Relaxed point defects in BaSrBi6 (Cm)

Each is one defect in a periodic cell, named by the atoms that it adds and removes. Nearby atoms may have rearranged, and its site needn't be the most stable one. Unless it was free, the lattice is the bulk crystal's, which may come from another functional.

One interstitial H atom (BaBi6HSr), relaxed in r2SCAN+rVV10 with the lattice free:
9
Lattice="-10.792 0.0849 -0.2367 -13.141 0.1255 5.8186 16.1554 4.319 0.3696" pbc="T T T"
Bi -1.665 1.86 1.18
Bi 3.303 2.754 1.418
Bi -5.803 0.306 1.524
Ba 6.545 4.257 2.079
H -3.147 1.883 2.34
Sr 1.917 4.285 4.267
Bi -18.27 0.167 4.411
Bi -11.309 1.948 4.583
Bi -5.724 2.575 4.655
